Relaxed structures: F-43m GaN(100) on I-42m Cu2CdGeTe4(001)

4 cells of GaN(100) on 1 of Cu2CdGeTe4(001), with [011] along [100]; the film is strained by −3.2% and −3.2% in the plane and +3.4% along its normal. The learned potential PET-MAD placed the film on the substrate, for up to three pairs of terminations. DFT then relaxed up to 6 Å on each side of the interface, with the rest of the substrate held and the rest of the film rigid, and the same atoms of each slab alone.

The interface (4 Cd, 8 Cu, 36 Ga, 4 Ge, 36 N and 16 Te atoms), relaxed in r2SCAN+rVV10:
104
Lattice="6.1527 0 0 0 6.1527 0 0 0 57.6" pbc="T T F"
Cu 3.08 0.031 7.047
Te 4.927 1.585 7.088
Te 1.264 4.595 7.089
Cd 3.074 3.067 8.663
Ge 6.15 6.15 8.778
Te 1.471 1.457 10.388
Te 4.674 4.692 10.386
Cu 3.076 0 11.721
Cu 0 3.076 11.721
Te 4.527 1.626 13.061
Te 1.626 4.527 13.061
Cd 0 0 14.705
Ge 3.076 3.076 14.705
Te 1.626 1.626 16.349
Te 4.527 4.527 16.349
Cu 3.076 0 17.69
Cu 0 3.076 17.69
Te 4.702 1.45 19.03
Te 1.45 4.702 19.03
Ge 0 0 20.674
Cd 3.076 3.076 20.674
Te 1.45 1.45 22.318
Te 4.702 4.702 22.318
Cu 3.076 0 23.659
Cu 0 3.076 23.659
Te 4.608 1.55 24.979
Te 1.677 4.474 24.988
Ge 3.121 2.976 26.64
Cd 0.012 5.969 26.649
Te 1.267 1.885 28.224
Te 4.119 4.852 28.248
Cu 1.661 3.14 30.332
Ga 1.719 0.4 30.527
Ga 4.737 3.616 30.454
N 0.104 0.25 31.348
N 3.313 0.271 31.376
N 0.107 3.362 31.42
N 3.203 3.372 31.422
Ga 0.106 1.771 32.527
Ga 3.244 1.791 32.544
Ga 0.151 4.931 32.56
Ga 3.209 4.939 32.568
N 1.672 1.818 33.69
N 4.758 1.803 33.722
N 1.678 4.887 33.728
N 4.759 4.893 33.716
Ga 1.678 0.286 34.866
Ga 4.756 0.27 34.882
Ga 1.68 3.342 34.864
Ga 4.76 3.351 34.868
N 0.144 0.274 36.031
N 3.214 0.274 36.029
N 0.143 3.348 36.029
N 3.22 3.347 36.026
Ga 0.142 1.811 37.185
Ga 3.219 1.811 37.185
Ga 0.142 4.887 37.185
Ga 3.219 4.887 37.185
N 1.68 1.811 38.348
N 4.757 1.811 38.348
N 1.68 4.887 38.348
N 4.757 4.887 38.348
Ga 1.68 0.273 39.51
Ga 4.757 0.273 39.51
Ga 1.68 3.349 39.51
Ga 4.757 3.349 39.51
N 0.142 0.273 40.672
N 3.219 0.273 40.672
N 0.142 3.349 40.672
N 3.219 3.349 40.672
Ga 0.142 1.811 41.834
Ga 3.219 1.811 41.834
Ga 0.142 4.887 41.834
Ga 3.219 4.887 41.834
N 1.68 1.811 42.996
N 4.757 1.811 42.996
N 1.68 4.887 42.996
N 4.757 4.887 42.996
Ga 1.68 0.273 44.158
Ga 4.757 0.273 44.158
Ga 1.68 3.349 44.158
Ga 4.757 3.349 44.158
N 0.142 0.273 45.32
N 3.219 0.273 45.32
N 0.142 3.349 45.32
N 3.219 3.349 45.32
Ga 0.143 1.812 46.477
Ga 3.22 1.811 46.477
Ga 0.143 4.888 46.477
Ga 3.22 4.888 46.477
N 1.684 1.81 47.634
N 4.756 1.811 47.634
N 1.679 4.888 47.634
N 4.76 4.886 47.634
Ga 1.682 0.273 48.798
Ga 4.759 0.272 48.797
Ga 1.683 3.348 48.797
Ga 4.758 3.349 48.798
N 0.144 0.16 49.974
N 3.22 0.385 49.972
N 3.22 3.236 49.974
N 0.144 3.461 49.972
Ga 0.137 1.812 50.586
Ga 3.214 4.888 50.586

The strained slab of F-43m GaN(100) alone (36 Ga and 36 N atoms), relaxed in r2SCAN+rVV10:
72
Lattice="6.1527 0 0 0 6.1527 0 0 0 33.6" pbc="T T F"
Ga 1.701 0.258 6.874
Ga 4.778 3.335 6.874
N 0.046 0.259 7.493
N 3.356 0.259 7.493
N 0.28 3.335 7.493
N 3.123 3.335 7.493
Ga 0.163 1.797 8.666
Ga 3.239 1.797 8.666
Ga 0.163 4.874 8.666
Ga 3.24 4.873 8.666
N 1.701 1.8 9.838
N 4.778 1.793 9.838
N 1.701 4.87 9.838
N 4.777 4.877 9.838
Ga 1.702 0.259 10.994
Ga 4.778 0.259 10.995
Ga 1.701 3.335 10.995
Ga 4.778 3.335 10.994
N 0.164 0.258 12.153
N 3.239 0.258 12.153
N 0.163 3.335 12.153
N 3.24 3.335 12.153
Ga 0.163 1.796 13.311
Ga 3.24 1.796 13.311
Ga 0.163 4.873 13.311
Ga 3.24 4.873 13.311
N 1.702 1.796 14.473
N 4.778 1.796 14.473
N 1.702 4.873 14.473
N 4.778 4.873 14.473
Ga 1.702 0.258 15.635
Ga 4.778 0.258 15.635
Ga 1.702 3.335 15.635
Ga 4.778 3.335 15.635
N 0.163 0.258 16.797
N 3.24 0.258 16.797
N 0.163 3.335 16.797
N 3.24 3.335 16.797
Ga 0.163 1.796 17.959
Ga 3.24 1.796 17.959
Ga 0.163 4.873 17.959
Ga 3.24 4.873 17.959
N 1.702 1.796 19.122
N 4.778 1.796 19.122
N 1.702 4.873 19.122
N 4.778 4.873 19.122
Ga 1.702 0.258 20.284
Ga 4.778 0.258 20.284
Ga 1.702 3.335 20.284
Ga 4.778 3.335 20.284
N 0.163 0.258 21.446
N 3.24 0.258 21.446
N 0.163 3.335 21.446
N 3.24 3.335 21.446
Ga 0.165 1.797 22.602
Ga 3.241 1.797 22.602
Ga 0.165 4.873 22.602
Ga 3.241 4.874 22.602
N 1.705 1.796 23.759
N 4.777 1.797 23.759
N 1.701 4.873 23.759
N 4.782 4.872 23.759
Ga 1.703 0.259 24.924
Ga 4.78 0.258 24.923
Ga 1.704 3.334 24.923
Ga 4.779 3.335 24.924
N 0.165 0.146 26.1
N 3.241 0.371 26.098
N 3.242 3.222 26.1
N 0.165 3.447 26.098
Ga 0.159 1.797 26.712
Ga 3.235 4.874 26.712

The strained slab of F-43m GaN(100) alone (36 Ga and 36 N atoms), relaxed in r2SCAN+rVV10:
72
Lattice="6.1527 0 0 0 6.1527 0 0 0 34.56" pbc="T T F"
N 5.561 1.736 6.941
N 0.658 4.813 6.94
Ga 0.802 3.049 7.685
Ga 5.416 6.125 7.687
Ga 4.439 2.64 8.111
Ga 1.781 5.716 8.11
N 2.79 2.927 8.931
N 3.43 6.004 8.93
N 0.306 0.014 9.31
N 5.916 3.09 9.31
Ga 3.071 1.389 10.21
Ga 3.15 4.465 10.21
Ga 0.039 1.535 10.374
Ga 0.029 4.612 10.373
N 4.59 1.466 11.444
N 1.631 4.542 11.443
N 1.61 1.478 11.472
N 4.611 4.554 11.472
Ga 1.595 3.017 12.618
Ga 4.635 3.003 12.612
Ga 1.587 6.08 12.612
Ga 4.627 6.093 12.618
N 0.035 3.009 13.774
N 3.111 3.009 13.774
N 0.035 6.085 13.774
N 3.111 6.085 13.774
Ga 0.035 1.471 14.936
Ga 3.111 1.471 14.936
Ga 0.035 4.547 14.936
Ga 3.111 4.547 14.936
N 1.573 1.471 16.099
N 4.649 1.471 16.099
N 1.573 4.547 16.099
N 4.649 4.547 16.099
Ga 1.573 3.009 17.261
Ga 4.649 3.009 17.261
Ga 1.573 6.085 17.261
Ga 4.649 6.085 17.261
N 0.035 3.009 18.423
N 3.111 3.009 18.423
N 0.035 6.085 18.423
N 3.111 6.085 18.423
Ga 0.035 1.471 19.585
Ga 3.111 1.471 19.585
Ga 0.035 4.547 19.585
Ga 3.111 4.547 19.585
N 1.573 1.471 20.747
N 4.649 1.471 20.747
N 1.573 4.547 20.747
N 4.649 4.547 20.747
Ga 1.573 3.009 21.909
Ga 4.649 3.009 21.909
Ga 1.573 6.085 21.909
Ga 4.649 6.085 21.909
N 0.035 3.011 23.067
N 3.111 3.005 23.077
N 0.035 6.082 23.077
N 3.111 6.087 23.067
Ga 0.035 1.482 24.219
Ga 3.112 1.459 24.228
Ga 0.035 4.535 24.228
Ga 3.111 4.559 24.219
N 1.568 1.474 25.393
N 4.657 1.472 25.393
N 1.58 4.548 25.393
N 4.644 4.551 25.393
Ga 4.42 3.016 26.545
Ga 1.344 6.092 26.545
Ga 1.798 3.015 26.551
Ga 4.875 6.092 26.551
N 3.11 2.93 27.782
N 0.034 6.007 27.782
